Relaxed structures from a DFT study of Sc in place of Al paired with O in place of N at the 180° domain wall on (21-30) in wurtzite AlN

They can include metastable forms and reference structures, such as a clean host or a free molecule. Learned potentials proposed many of the starting structures, and made any amorphous part.

The defect with the wall at one place (Al107N107OSc, charge +1), relaxed in r2SCAN+rVV10:
216
Lattice="9.9454 0 0 0 8.2116 0 -0.0002 2.931 27.5021" pbc="T T T"
N 2.642 0.238 0.373
Al 4.556 0.249 0.378
N 7.615 0.239 0.374
Al 9.529 0.249 0.378
N 0.156 1.979 0.711
Al 2.071 1.968 0.714
N 5.128 1.98 0.712
Al 7.043 1.968 0.714
N 2.64 5.525 1.396
Al 4.56 5.526 1.401
N 7.612 5.525 1.395
Al 9.532 5.526 1.399
N 0.171 7.274 1.706
Al 2.057 7.269 1.697
N 5.143 7.275 1.708
Al 7.029 7.269 1.697
N 2.655 2.586 2.386
Al 4.545 2.584 2.379
N 7.628 2.587 2.386
Al 9.518 2.584 2.376
N 0.17 4.337 2.72
Al 2.061 4.342 2.714
N 5.142 4.337 2.725
Al 7.033 4.342 2.714
N 2.652 7.862 3.398
Al 4.548 7.864 3.398
N 7.625 7.863 3.397
Al 9.521 7.864 3.395
N 0.167 1.409 3.734
Al 2.064 1.408 3.733
N 5.139 1.41 3.738
Al 7.036 1.408 3.732
N 2.654 4.926 4.415
Al 4.55 4.926 4.413
N 7.626 4.927 4.414
Al 9.522 4.926 4.405
N 0.167 6.684 4.748
Al 2.066 6.686 4.743
Al 7.038 6.687 4.741
N 5.14 6.686 4.752
N 2.655 1.994 5.431
Al 4.551 1.995 5.424
N 7.627 1.995 5.429
Al 9.524 1.993 5.417
N 0.17 3.751 5.756
Al 2.067 3.753 5.758
N 5.14 3.753 5.771
Al 7.036 3.753 5.756
N 2.654 7.271 6.446
Al 4.552 7.273 6.437
N 7.628 7.273 6.443
Al 9.525 7.27 6.432
N 0.169 0.816 6.775
Al 2.066 0.818 6.772
N 5.141 0.82 6.786
Al 7.039 0.82 6.771
Al 9.524 4.339 7.431
N 2.658 4.34 7.461
Al 4.554 4.34 7.456
N 7.625 4.341 7.457
N 0.169 6.091 7.794
Al 2.066 6.096 7.786
N 5.139 6.101 7.803
Al 7.034 6.1 7.78
N 2.654 1.402 8.478
Al 4.55 1.407 8.466
N 7.63 1.405 8.475
Al 9.528 1.402 8.453
N 0.174 3.167 8.781
Al 2.07 3.162 8.795
N 5.14 3.164 8.823
Al 7.033 3.162 8.79
N 2.655 6.682 9.498
Al 4.547 6.686 9.488
N 7.63 6.69 9.485
Al 9.518 6.674 9.471
N 0.175 8.416 9.808
Al 2.067 8.439 9.823
N 5.141 8.443 9.834
Al 7.029 8.443 9.814
Al 9.517 3.758 10.444
N 2.671 3.753 10.507
Al 4.558 3.76 10.512
N 7.636 3.762 10.494
N 0.145 5.499 10.846
Al 2.082 5.494 10.812
N 5.13 5.509 10.829
Al 7.048 5.508 10.795
Al 9.523 9.039 11.447
N 2.656 9.043 11.505
N 7.615 9.05 11.494
Al 4.571 9.065 11.501
N 0.176 2.541 11.712
Al 2.082 2.562 11.816
Al 7.07 2.575 11.813
N 5.167 2.587 11.864
N 2.15 6.104 12.616
Al 5.234 6.129 12.588
N 7.158 6.126 12.585
Al 0.266 6.211 12.558
Al 2.751 7.845 12.944
N 4.661 7.849 12.943
Al 7.705 7.868 12.939
N 9.625 7.892 12.948
Sc 0.077 3.189 13.605
N 2.186 3.185 13.602
Al 5.255 3.18 13.63
N 7.285 3.199 13.618
Al 2.787 4.921 13.922
N 4.683 4.935 13.937
Al 7.628 5.001 13.951
O 9.537 5.173 13.983
Al 0.277 8.433 14.644
Al 5.23 8.449 14.618
N 7.117 8.447 14.619
N 2.165 8.456 14.618
Al 2.757 2.007 14.948
N 4.665 2.006 14.953
Al 7.701 1.969 15.012
N 9.576 1.901 15.079
N 2.154 5.514 15.611
N 7.132 5.532 15.649
Al 5.229 5.53 15.658
Al 0.285 5.573 15.721
Al 2.753 7.285 15.982
N 4.643 7.283 15.977
Al 7.715 7.294 15.998
N 9.614 7.28 15.998
N 2.167 2.58 16.648
Al 0.274 2.56 16.706
Al 5.224 2.587 16.672
N 7.116 2.589 16.672
Al 2.747 4.34 16.995
Al 7.71 4.342 17.006
N 9.616 4.337 16.963
N 4.641 4.35 16.987
Al 0.26 7.875 17.701
N 2.155 7.862 17.665
Al 5.23 7.868 17.684
N 7.128 7.871 17.675
Al 2.749 9.621 18.021
N 4.641 9.624 18.01
Al 7.716 9.627 18.036
N 9.613 9.623 18.044
Al 0.258 4.929 18.699
N 2.152 4.93 18.674
Al 5.231 4.933 18.696
N 7.131 4.933 18.683
Al 2.745 6.689 19.032
N 4.642 6.691 19.022
Al 7.716 6.692 19.038
N 9.614 6.685 19.024
Al 0.262 10.209 19.733
N 2.158 10.209 19.702
Al 5.229 10.21 19.716
N 7.125 10.212 19.711
Al 2.745 3.757 20.045
N 4.641 3.759 20.034
N 9.614 3.758 20.036
Al 7.715 3.758 20.051
Al 0.258 7.275 20.73
N 2.155 7.276 20.713
Al 5.231 7.277 20.727
N 7.128 7.277 20.717
Al 2.746 9.034 21.065
N 4.642 9.035 21.055
Al 7.716 9.035 21.07
N 9.614 9.032 21.064
Al 0.259 4.344 21.741
N 2.155 4.344 21.726
Al 5.23 4.344 21.739
N 7.128 4.345 21.731
Al 2.745 6.102 22.076
N 4.642 6.102 22.068
Al 7.717 6.102 22.079
N 9.614 6.101 22.07
N 2.157 9.622 22.749
Al 0.259 9.62 22.763
Al 5.23 9.621 22.758
N 7.128 9.622 22.752
Al 2.747 3.17 23.086
N 4.642 3.171 23.082
Al 7.719 3.17 23.088
N 9.616 3.17 23.082
Al 0.26 6.688 23.767
N 2.157 6.686 23.76
Al 5.232 6.688 23.766
N 7.13 6.686 23.762
Al 2.749 8.443 24.102
N 4.644 8.445 24.101
Al 7.721 8.443 24.104
N 9.617 8.444 24.104
Al 0.263 3.754 24.784
N 2.154 3.759 24.773
Al 5.235 3.754 24.784
N 7.126 3.759 24.774
Al 2.751 5.511 25.12
N 4.641 5.51 25.112
Al 7.724 5.511 25.122
N 9.614 5.509 25.112
Al 0.267 9.038 25.803
N 2.153 9.033 25.791
Al 5.239 9.039 25.802
N 7.125 9.033 25.792
Al 2.736 10.782 26.098
N 4.656 10.784 26.102
Al 7.709 10.782 26.098
N 9.629 10.783 26.102
Al 0.253 6.128 26.785
N 2.168 6.116 26.786
Al 5.225 6.128 26.785
N 7.14 6.116 26.786
Al 2.74 7.847 27.121
Al 7.712 7.847 27.121
N 4.654 7.858 27.125
N 9.626 7.857 27.124

The defect with the wall at one place (Al107N107OSc, charge +1), relaxed in r2SCAN+rVV10:
216
Lattice="9.9454 0 0 0 8.2116 0 -0.0002 2.931 27.5021" pbc="T T T"
N 2.643 0.238 0.374
Al 4.557 0.249 0.379
N 7.616 0.239 0.374
Al 9.53 0.249 0.378
N 0.157 1.979 0.711
Al 2.071 1.968 0.714
N 5.129 1.98 0.713
Al 7.043 1.968 0.714
N 2.641 5.525 1.395
Al 4.56 5.526 1.401
N 7.613 5.525 1.395
Al 9.533 5.526 1.399
N 0.172 7.275 1.707
Al 2.058 7.269 1.698
N 5.144 7.275 1.708
Al 7.03 7.269 1.697
N 2.656 2.587 2.387
Al 4.545 2.585 2.379
N 7.628 2.587 2.386
Al 9.518 2.584 2.377
N 0.171 4.337 2.72
Al 2.062 4.343 2.714
N 5.143 4.338 2.725
Al 7.034 4.343 2.713
N 2.653 7.862 3.399
Al 4.549 7.865 3.398
N 7.625 7.863 3.398
Al 9.522 7.864 3.396
N 0.168 1.409 3.735
Al 2.065 1.408 3.733
N 5.14 1.41 3.739
Al 7.037 1.408 3.733
N 2.655 4.927 4.415
Al 4.55 4.927 4.412
N 7.627 4.928 4.413
Al 9.523 4.927 4.404
N 0.168 6.685 4.75
Al 2.067 6.686 4.744
Al 7.039 6.687 4.743
N 5.141 6.687 4.753
N 2.656 1.994 5.432
Al 4.553 1.995 5.424
N 7.628 1.995 5.431
Al 9.526 1.993 5.418
N 0.171 3.752 5.755
Al 2.068 3.754 5.757
N 5.142 3.753 5.769
Al 7.037 3.754 5.755
N 2.655 7.272 6.448
Al 4.553 7.274 6.438
N 7.629 7.273 6.445
Al 9.527 7.271 6.434
N 0.17 0.817 6.778
Al 2.067 0.82 6.774
N 5.142 0.821 6.787
Al 7.04 0.82 6.773
Al 9.524 4.338 7.429
N 2.66 4.34 7.458
Al 4.554 4.341 7.452
N 7.627 4.341 7.455
N 0.171 6.089 7.796
Al 2.069 6.096 7.79
N 5.141 6.101 7.802
Al 7.038 6.099 7.784
N 2.655 1.406 8.48
Al 4.553 1.408 8.469
N 7.631 1.408 8.478
Al 9.531 1.403 8.459
N 0.174 3.171 8.78
Al 2.071 3.168 8.796
N 5.142 3.168 8.819
Al 7.035 3.167 8.79
N 2.651 6.678 9.5
Al 4.548 6.689 9.481
N 7.631 6.683 9.491
Al 9.526 6.674 9.469
N 0.172 8.419 9.813
Al 2.069 8.439 9.817
N 5.14 8.447 9.837
Al 7.034 8.442 9.81
Al 9.521 3.753 10.445
N 2.668 3.761 10.503
Al 4.559 3.755 10.506
N 7.635 3.766 10.493
N 5.143 5.514 10.848
Al 7.024 5.513 10.822
N 0.165 5.501 10.884
Al 2.071 5.509 10.855
N 2.667 9.031 11.525
Al 4.552 9.046 11.525
N 7.637 9.03 11.519
Al 9.521 9.016 11.481
N 0.175 2.533 11.707
Al 2.086 2.568 11.807
Al 7.073 2.573 11.804
N 5.163 2.581 11.853
N 2.65 6.112 12.538
Al 4.565 6.141 12.506
N 7.602 6.134 12.514
Al 9.482 6.219 12.477
N 0.163 7.886 12.87
Al 2.089 7.856 12.86
N 5.122 7.869 12.865
Al 7.024 7.877 12.853
Sc 0.08 3.199 13.597
N 2.185 3.184 13.596
Al 5.26 3.175 13.619
N 7.273 3.19 13.609
Al 2.794 4.897 13.958
N 4.723 4.923 13.953
Al 7.566 4.987 13.965
O 9.535 5.15 14.021
N 7.128 8.447 14.641
N 2.181 8.46 14.64
Al 0.267 8.437 14.675
Al 5.21 8.456 14.652
Al 2.758 2 14.944
N 4.66 2.01 14.95
Al 7.704 1.962 15.004
N 9.575 1.908 15.072
N 2.148 5.514 15.61
Al 5.231 5.53 15.661
N 7.125 5.537 15.657
Al 0.28 5.569 15.712
Al 2.751 7.284 15.978
N 4.636 7.276 15.98
Al 7.717 7.296 15.994
N 9.611 7.276 16.002
N 2.166 2.582 16.645
Al 0.273 2.564 16.704
Al 5.224 2.59 16.671
N 7.117 2.591 16.666
Al 2.745 4.339 17
Al 7.712 4.341 17.008
N 9.616 4.338 16.967
N 4.638 4.351 16.99
Al 0.26 7.873 17.705
N 2.155 7.859 17.666
Al 5.231 7.867 17.686
N 7.128 7.869 17.675
Al 2.747 9.62 18.017
N 4.641 9.623 18.007
Al 7.714 9.627 18.032
N 9.613 9.623 18.041
Al 0.257 4.929 18.7
N 2.151 4.93 18.675
Al 5.231 4.933 18.698
N 7.13 4.932 18.684
Al 2.745 6.689 19.033
N 4.642 6.69 19.023
Al 7.715 6.692 19.038
N 9.613 6.685 19.026
Al 0.261 10.209 19.732
N 2.157 10.208 19.7
Al 5.229 10.21 19.714
N 7.125 10.212 19.709
Al 2.745 3.756 20.045
N 4.641 3.758 20.035
N 9.613 3.757 20.036
Al 7.715 3.757 20.051
Al 0.258 7.275 20.731
N 2.155 7.275 20.714
Al 5.231 7.277 20.727
N 7.128 7.277 20.718
Al 2.745 9.034 21.064
N 4.642 9.035 21.055
Al 7.716 9.035 21.069
N 9.614 9.032 21.064
Al 0.258 4.344 21.741
N 2.155 4.343 21.727
Al 5.23 4.343 21.739
N 7.128 4.344 21.731
Al 2.745 6.101 22.076
N 4.642 6.101 22.068
Al 7.717 6.102 22.079
N 9.614 6.1 22.07
N 2.157 9.621 22.748
Al 0.259 9.62 22.762
Al 5.23 9.621 22.757
N 7.128 9.622 22.751
Al 2.747 3.17 23.086
N 4.643 3.17 23.082
Al 7.719 3.17 23.088
N 9.616 3.17 23.082
Al 0.26 6.688 23.768
N 2.157 6.686 23.761
Al 5.233 6.688 23.766
N 7.13 6.686 23.763
Al 2.749 8.443 24.102
N 4.644 8.445 24.101
Al 7.721 8.443 24.104
N 9.617 8.444 24.104
Al 0.263 3.754 24.784
N 2.154 3.759 24.773
Al 5.236 3.754 24.784
N 7.127 3.759 24.774
Al 2.752 5.511 25.121
N 4.641 5.509 25.112
Al 7.724 5.511 25.122
N 9.614 5.509 25.113
Al 0.268 9.038 25.803
N 2.153 9.033 25.791
Al 5.24 9.039 25.802
N 7.125 9.033 25.792
Al 2.737 10.782 26.098
N 4.656 10.783 26.103
Al 7.709 10.781 26.099
N 9.629 10.783 26.103
Al 0.254 6.128 26.785
N 2.168 6.116 26.786
Al 5.226 6.128 26.785
N 7.141 6.116 26.787
Al 2.74 7.847 27.121
Al 7.712 7.847 27.121
N 4.654 7.857 27.125
N 9.626 7.857 27.124

The defect with the wall at one place (Al107N107OSc, charge +1), relaxed in r2SCAN+rVV10:
216
Lattice="9.9454 0 0 0 8.2116 0 -0.0002 2.931 27.5021" pbc="T T T"
N 2.646 0.239 0.375
Al 4.56 0.25 0.38
N 7.618 0.239 0.375
Al 9.532 0.25 0.379
N 0.159 1.98 0.712
Al 2.074 1.969 0.715
N 5.131 1.981 0.713
Al 7.046 1.969 0.715
N 2.644 5.526 1.396
Al 4.563 5.527 1.402
N 7.616 5.525 1.397
Al 9.535 5.527 1.4
N 0.174 7.275 1.708
Al 2.06 7.27 1.698
N 5.147 7.276 1.709
Al 7.032 7.27 1.699
N 2.658 2.588 2.387
Al 4.548 2.586 2.379
N 7.631 2.588 2.387
Al 9.521 2.586 2.377
N 0.173 4.338 2.722
Al 2.064 4.344 2.715
N 5.146 4.338 2.726
Al 7.036 4.343 2.716
N 2.655 7.864 3.399
Al 4.551 7.866 3.399
N 7.628 7.864 3.4
Al 9.524 7.865 3.398
N 0.17 1.41 3.735
Al 2.067 1.409 3.733
N 5.142 1.412 3.739
Al 7.039 1.409 3.734
N 2.657 4.929 4.414
Al 4.553 4.929 4.412
N 7.629 4.928 4.417
Al 9.525 4.928 4.407
Al 2.069 6.688 4.744
Al 7.042 6.688 4.746
N 0.17 6.686 4.752
N 5.143 6.688 4.754
N 2.658 1.997 5.431
Al 4.555 1.997 5.423
N 7.63 1.996 5.432
Al 9.527 1.995 5.419
N 0.172 3.754 5.758
Al 2.069 3.756 5.756
N 5.144 3.755 5.77
Al 7.04 3.755 5.76
N 2.658 7.275 6.447
Al 4.555 7.276 6.438
N 7.631 7.273 6.45
Al 9.528 7.273 6.436
N 0.172 0.819 6.778
Al 2.069 0.822 6.772
N 5.144 0.823 6.785
Al 7.041 0.821 6.775
Al 9.524 4.341 7.433
N 2.661 4.344 7.456
Al 4.557 4.343 7.451
N 7.628 4.342 7.463
N 0.172 6.093 7.799
Al 2.071 6.1 7.786
N 5.144 6.102 7.804
Al 7.04 6.099 7.792
N 2.656 1.412 8.477
Al 4.554 1.41 8.466
N 7.633 1.407 8.479
Al 9.53 1.405 8.457
N 0.172 3.172 8.785
Al 2.07 3.173 8.792
N 5.145 3.169 8.816
Al 7.039 3.165 8.802
N 2.656 6.687 9.495
Al 4.557 6.691 9.483
N 7.632 6.683 9.503
Al 9.527 6.676 9.475
N 0.171 8.425 9.812
Al 2.068 8.445 9.811
Al 7.037 8.447 9.817
N 5.144 8.45 9.831
N 2.67 3.77 10.495
Al 4.564 3.764 10.492
N 7.621 3.75 10.513
Al 9.515 3.751 10.451
Al 2.071 5.516 10.832
Al 7.04 5.509 10.84
N 0.166 5.503 10.88
N 5.147 5.521 10.856
N 2.674 9.037 11.516
Al 4.561 9.033 11.517
N 7.625 9.036 11.527
Al 9.514 9.023 11.478
N 0.211 2.536 11.719
Al 2.085 2.574 11.8
N 5.125 2.588 11.875
Al 7.031 2.582 11.873
N 2.658 6.129 12.532
Al 4.55 6.128 12.529
Al 9.506 6.193 12.508
N 7.64 6.091 12.568
Al 2.081 7.882 12.845
N 0.157 7.893 12.857
N 5.13 7.861 12.861
Al 7.043 7.859 12.858
Al 4.527 3.189 13.536
N 2.511 3.199 13.554
N 7.6 3.189 13.564
Sc 9.706 3.207 13.557
N 5.06 4.934 13.891
Al 6.989 4.91 13.88
Al 2.221 4.997 13.908
O 0.254 5.173 13.916
N 2.167 8.441 14.64
Al 5.22 8.469 14.641
N 7.135 8.45 14.638
Al 0.258 8.429 14.665
Al 2.716 1.964 15.003
N 4.621 1.992 14.967
Al 7.707 1.962 15.001
N 9.614 1.902 15.082
N 7.134 5.521 15.644
N 2.191 5.53 15.678
Al 5.216 5.535 15.685
Al 0.308 5.579 15.754
Al 2.771 7.294 15.993
N 4.646 7.287 15.977
Al 7.714 7.27 15.974
N 9.608 7.269 15.994
Al 0.269 2.563 16.712
N 2.155 2.587 16.669
Al 5.231 2.586 16.654
N 7.121 2.587 16.657
Al 2.764 4.334 17.019
N 4.645 4.342 16.995
Al 7.713 4.344 16.985
N 9.62 4.337 16.965
Al 0.258 7.875 17.702
N 2.156 7.867 17.672
Al 5.242 7.869 17.686
N 7.136 7.862 17.665
Al 2.753 9.62 18.033
N 4.647 9.626 18.006
Al 7.714 9.622 18.026
N 9.612 9.621 18.046
Al 0.261 4.927 18.705
N 2.155 4.929 18.686
Al 5.242 4.929 18.7
N 7.139 4.927 18.677
Al 2.749 6.689 19.036
N 4.647 6.688 19.019
Al 7.72 6.688 19.031
N 9.619 6.684 19.024
Al 0.263 10.207 19.735
N 2.16 10.209 19.709
Al 5.234 10.21 19.713
N 7.128 10.208 19.705
N 4.646 3.758 20.037
Al 7.719 3.755 20.047
N 9.617 3.755 20.038
Al 2.749 3.757 20.053
Al 0.262 7.274 20.731
N 2.159 7.275 20.716
Al 5.235 7.275 20.725
N 7.132 7.274 20.713
Al 2.75 9.033 21.069
N 4.646 9.034 21.054
Al 7.719 9.033 21.066
N 9.617 9.03 21.066
Al 0.262 4.343 21.743
N 2.159 4.343 21.732
Al 5.235 4.342 21.741
N 7.132 4.343 21.729
Al 2.749 6.101 22.079
N 4.646 6.101 22.068
Al 7.721 6.101 22.077
N 9.618 6.099 22.07
Al 0.262 9.619 22.764
N 2.16 9.621 22.752
Al 5.234 9.62 22.757
N 7.132 9.621 22.75
Al 2.751 3.169 23.09
N 4.646 3.169 23.083
Al 7.723 3.169 23.088
N 9.619 3.168 23.084
Al 0.264 6.687 23.768
N 2.161 6.686 23.762
Al 5.237 6.688 23.766
N 7.133 6.685 23.761
Al 2.752 8.443 24.105
N 4.648 8.444 24.102
Al 7.724 8.443 24.104
N 9.62 8.443 24.105
Al 0.266 3.754 24.786
N 2.157 3.759 24.775
Al 5.239 3.754 24.785
N 7.13 3.759 24.774
Al 2.755 5.511 25.122
N 4.645 5.509 25.113
Al 7.727 5.511 25.122
N 9.617 5.509 25.114
Al 0.27 9.038 25.805
N 2.156 9.033 25.793
Al 5.243 9.039 25.803
N 7.128 9.033 25.792
Al 2.74 10.782 26.1
N 4.66 10.783 26.104
Al 7.712 10.782 26.1
N 9.632 10.783 26.104
Al 0.256 6.128 26.786
N 2.171 6.117 26.787
Al 5.229 6.128 26.786
N 7.144 6.116 26.787
Al 2.744 7.847 27.122
Al 7.715 7.847 27.122
N 4.657 7.858 27.126
N 9.629 7.857 27.126

The defect with the wall at one place (Al107N107OSc, charge +1), relaxed in r2SCAN+rVV10:
216
Lattice="9.9454 0 0 0 8.2116 0 -0.0002 2.931 27.5021" pbc="T T T"
N 2.646 0.239 0.375
Al 4.56 0.25 0.38
N 7.618 0.238 0.374
Al 9.533 0.249 0.379
N 0.159 1.98 0.713
Al 2.074 1.968 0.715
N 5.132 1.98 0.714
Al 7.046 1.968 0.715
N 2.643 5.525 1.397
Al 4.563 5.527 1.402
N 7.615 5.524 1.396
Al 9.535 5.527 1.401
N 0.173 7.275 1.708
Al 2.059 7.27 1.698
N 5.146 7.276 1.71
Al 7.032 7.269 1.698
N 2.657 2.587 2.388
Al 4.547 2.585 2.38
N 7.63 2.587 2.388
Al 9.52 2.585 2.378
N 0.172 4.338 2.723
Al 2.063 4.343 2.715
N 5.144 4.338 2.727
Al 7.035 4.343 2.716
N 2.653 7.864 3.399
Al 4.549 7.865 3.399
N 7.626 7.863 3.4
Al 9.522 7.865 3.398
N 0.167 1.41 3.737
Al 2.064 1.409 3.734
N 5.14 1.411 3.74
Al 7.037 1.409 3.735
N 2.654 4.928 4.416
Al 4.55 4.928 4.413
N 7.626 4.927 4.417
Al 9.522 4.928 4.408
Al 2.066 6.688 4.744
Al 7.038 6.687 4.745
N 0.167 6.686 4.752
N 5.14 6.687 4.754
N 2.654 1.996 5.432
Al 4.551 1.996 5.424
N 7.626 1.996 5.433
Al 9.523 1.994 5.42
N 0.168 3.753 5.761
Al 2.065 3.755 5.758
N 5.14 3.754 5.771
Al 7.036 3.754 5.76
N 2.653 7.275 6.447
Al 4.551 7.275 6.438
N 7.626 7.273 6.449
Al 9.523 7.273 6.436
N 0.167 0.819 6.781
Al 2.064 0.822 6.774
N 5.139 0.822 6.787
Al 7.036 0.821 6.776
Al 9.52 4.34 7.436
N 2.655 4.343 7.459
Al 4.55 4.342 7.452
N 7.623 4.341 7.462
N 0.167 6.094 7.799
Al 2.065 6.099 7.786
N 5.139 6.101 7.802
Al 7.035 6.099 7.79
N 2.65 1.41 8.479
Al 4.548 1.41 8.468
N 7.626 1.407 8.48
Al 9.523 1.405 8.459
N 0.165 3.171 8.792
Al 2.063 3.171 8.797
N 5.137 3.169 8.818
Al 7.032 3.165 8.801
N 2.65 6.687 9.493
Al 4.55 6.689 9.481
N 7.626 6.683 9.5
Al 9.52 6.68 9.473
N 0.164 8.428 9.818
Al 2.062 8.445 9.817
N 5.137 8.447 9.832
Al 7.032 8.445 9.82
N 2.656 3.769 10.501
Al 4.549 3.762 10.496
N 7.615 3.752 10.512
Al 9.511 3.752 10.46
Al 2.063 5.519 10.831
Al 7.034 5.512 10.838
N 0.16 5.508 10.874
N 5.14 5.521 10.854
N 2.657 9.03 11.522
Al 4.549 9.032 11.513
N 7.616 9.032 11.528
Al 9.512 9.03 11.483
N 0.196 2.552 11.752
Al 2.078 2.575 11.817
Al 7.003 2.577 11.849
N 5.104 2.586 11.871
N 2.645 6.131 12.53
Al 4.54 6.124 12.524
Al 9.511 6.186 12.504
N 7.638 6.092 12.563
N 0.164 7.893 12.885
Al 2.06 7.887 12.882
N 5.145 7.862 12.882
Al 7.03 7.867 12.889
N 2.571 3.185 13.569
Al 4.515 3.166 13.568
N 7.538 3.181 13.564
Sc 9.589 3.207 13.584
N 5.04 4.938 13.889
Al 6.961 4.926 13.864
Al 2.23 4.982 13.9
O 0.251 5.15 13.905
N 2.654 8.45 14.558
Al 4.565 8.468 14.558
N 7.606 8.464 14.564
Al 9.518 8.457 14.579
Al 2.101 1.96 14.942
N 5.088 2.001 14.91
Al 7.006 1.979 14.906
N 0.198 1.912 15.002
N 7.131 5.511 15.633
N 2.191 5.526 15.669
Al 5.218 5.536 15.683
Al 0.314 5.586 15.738
Al 7.695 7.245 16.004
Al 2.766 7.271 16.02
N 4.67 7.271 16.002
N 9.615 7.259 16.008
Al 0.285 2.578 16.741
N 2.201 2.598 16.7
Al 5.217 2.595 16.703
N 7.139 2.587 16.672
Al 2.776 4.337 17.018
N 4.651 4.349 17
Al 7.723 4.333 16.975
N 9.626 4.341 16.954
Al 0.266 7.878 17.688
N 2.158 7.871 17.673
Al 5.25 7.868 17.686
N 7.137 7.866 17.67
Al 2.766 9.622 18.034
N 4.652 9.617 18.02
Al 7.723 9.625 18.015
N 9.616 9.62 18.036
Al 0.266 4.935 18.7
N 2.161 4.935 18.684
Al 5.251 4.936 18.703
N 7.149 4.93 18.669
Al 2.755 6.692 19.04
N 4.652 6.691 19.024
Al 7.729 6.689 19.033
N 9.626 6.69 19.02
Al 0.269 10.207 19.732
N 2.165 10.209 19.711
Al 5.244 10.209 19.721
N 7.138 10.207 19.702
Al 2.754 3.758 20.05
N 4.653 3.758 20.036
Al 7.725 3.756 20.042
N 9.624 3.757 20.031
Al 0.267 7.275 20.729
N 2.164 7.278 20.718
Al 5.24 7.277 20.728
N 7.138 7.275 20.714
Al 2.755 9.035 21.071
N 4.651 9.034 21.059
Al 7.725 9.034 21.065
N 9.622 9.031 21.063
Al 0.267 4.343 21.739
N 2.164 4.344 21.73
Al 5.24 4.343 21.74
N 7.138 4.343 21.725
Al 2.754 6.102 22.079
N 4.651 6.101 22.069
Al 7.726 6.101 22.076
N 9.623 6.1 22.068
N 7.137 9.621 22.749
Al 0.266 9.62 22.762
N 2.164 9.622 22.753
Al 5.239 9.621 22.76
Al 2.754 3.17 23.089
N 4.651 3.17 23.083
Al 7.727 3.169 23.086
N 9.623 3.17 23.081
Al 0.267 6.688 23.767
N 2.164 6.686 23.763
Al 5.24 6.688 23.767
N 7.137 6.685 23.761
Al 2.755 8.443 24.105
N 4.651 8.444 24.103
Al 7.728 8.443 24.103
N 9.623 8.444 24.104
Al 0.269 3.754 24.784
N 2.16 3.759 24.775
Al 5.242 3.754 24.785
N 7.133 3.759 24.773
Al 2.757 5.511 25.122
N 4.647 5.509 25.113
Al 7.73 5.511 25.121
N 9.62 5.509 25.113
Al 0.272 9.038 25.804
N 2.158 9.033 25.793
Al 5.245 9.039 25.804
N 7.131 9.032 25.792
Al 2.742 10.782 26.099
N 4.662 10.784 26.104
Al 7.714 10.781 26.098
N 9.634 10.784 26.103
Al 0.258 6.128 26.785
N 2.172 6.116 26.788
Al 5.23 6.128 26.786
N 7.145 6.115 26.787
Al 2.744 7.847 27.122
Al 7.716 7.846 27.122
N 4.659 7.858 27.127
N 9.63 7.857 27.126
